Relaxed structures: Ba4SrAu2O8

In Ba4SrAu2O8, one Ba atom in 12 was replaced by Na or La. All runs used one cell of 45 atoms, in which the atoms and the lattice relaxed.

Na substituting for Ba in Ba4SrAu2O8 (I4/mmm), 1 in 12, relaxed in r2SCAN:
{"group": "Fmm2", "cell": {"a": 12.095, "b": 20.886, "c": 12.106}, "sites": [["Au", "8b", 0.25, 0.25, 0.2497], ["Au", "16e", 0.2478, 0.0828, 0.753], ["Ba", "4a", 0, 0, 0.2622], ["Ba", "8c", 0, 0.162, 0.7768], ["Ba", "8c", 0, 0.1701, 0.2251], ["Ba", "8d", 0.2234, 0, 0.5065], ["Ba", "16e", 0.2227, 0.168, 0.0009], ["Na", "4a", 0, 0, 0.6949], ["O", "16e", 0.1276, 0.0867, 0.6352], ["O", "16e", 0.1309, 0.0887, 0.3707], ["O", "16e", 0.1313, 0.077, 0.8726], ["O", "16e", 0.1318, 0.2453, 0.3676], ["O", "16e", 0.1318, 0.2426, 0.6312], ["O", "16e", 0.1348, 0.0799, 0.1343], ["Sr", "4a", 0, 0, 0.9596], ["Sr", "8c", 0, 0.1493, 0.5025]]}

Na substituting for Ba in Ba4SrAu2O8 (I4/mmm), 1 in 12, relaxed in PBEsol:
{"group": "Fmm2", "cell": {"a": 11.997, "b": 20.667, "c": 12.005}, "sites": [["Au", "8b", 0.25, 0.25, 0.2498], ["Au", "16e", 0.248, 0.083, 0.753], ["Ba", "4a", 0, 0, 0.2621], ["Ba", "8c", 0, 0.1623, 0.7766], ["Ba", "8c", 0, 0.1701, 0.2253], ["Ba", "8d", 0.2238, 0, 0.5066], ["Ba", "16e", 0.223, 0.1681, 0.001], ["Na", "4a", 0, 0, 0.6951], ["O", "16e", 0.1276, 0.087, 0.6345], ["O", "16e", 0.1304, 0.0883, 0.3711], ["O", "16e", 0.1309, 0.0773, 0.873], ["O", "16e", 0.1313, 0.2453, 0.3682], ["O", "16e", 0.1314, 0.243, 0.6308], ["O", "16e", 0.1341, 0.0801, 0.1339], ["Sr", "4a", 0, 0, 0.9598], ["Sr", "8c", 0, 0.1487, 0.5023]]}

La substituting for Ba in Ba4SrAu2O8 (I4/mmm), 1 in 12, spin-polarized, relaxed in r2SCAN:
{"group": "Fmm2", "cell": {"a": 12.063, "b": 20.817, "c": 12.164}, "sites": [["Au", "8b", 0.25, 0.25, 0.2478], ["Au", "16e", 0.2477, 0.0804, 0.7516], ["Ba", "4a", 0, 0, 0.2833], ["Ba", "8c", 0, 0.1661, 0.2209], ["Ba", "8c", 0, 0.1672, 0.7723], ["Ba", "8d", 0.2217, 0, 0.5], ["Ba", "16e", 0.222, 0.1659, 0.9979], ["La", "4a", 0, 0, 0.7305], ["O", "16e", 0.1223, 0.0793, 0.6381], ["O", "16e", 0.1245, 0.0738, 0.8679], ["O", "16e", 0.1288, 0.2453, 0.3703], ["O", "16e", 0.129, 0.2419, 0.6253], ["O", "16e", 0.1318, 0.0912, 0.3695], ["O", "16e", 0.132, 0.0767, 0.1317], ["Sr", "4a", 0, 0, 0.0092], ["Sr", "8c", 0, 0.1782, 0.4931]]}

La substituting for Ba in Ba4SrAu2O8 (I4/mmm), 1 in 12, spin-polarized, relaxed in PBEsol:
{"group": "Fmm2", "cell": {"a": 11.959, "b": 20.579, "c": 12.055}, "sites": [["Au", "8b", 0.25, 0.25, 0.2478], ["Au", "16e", 0.2478, 0.0805, 0.7516], ["Ba", "4a", 0, 0, 0.2835], ["Ba", "8c", 0, 0.166, 0.2207], ["Ba", "8c", 0, 0.1674, 0.7722], ["Ba", "8d", 0.2218, 0, 0.5001], ["Ba", "16e", 0.2219, 0.1658, 0.9978], ["La", "4a", 0, 0, 0.7312], ["O", "16e", 0.1217, 0.0796, 0.6374], ["O", "16e", 0.1238, 0.074, 0.8682], ["O", "16e", 0.1287, 0.2453, 0.3706], ["O", "16e", 0.129, 0.2421, 0.6251], ["O", "16e", 0.131, 0.0912, 0.3702], ["O", "16e", 0.1312, 0.0767, 0.1311], ["Sr", "4a", 0, 0, 0.01], ["Sr", "8c", 0, 0.1772, 0.4929]]}
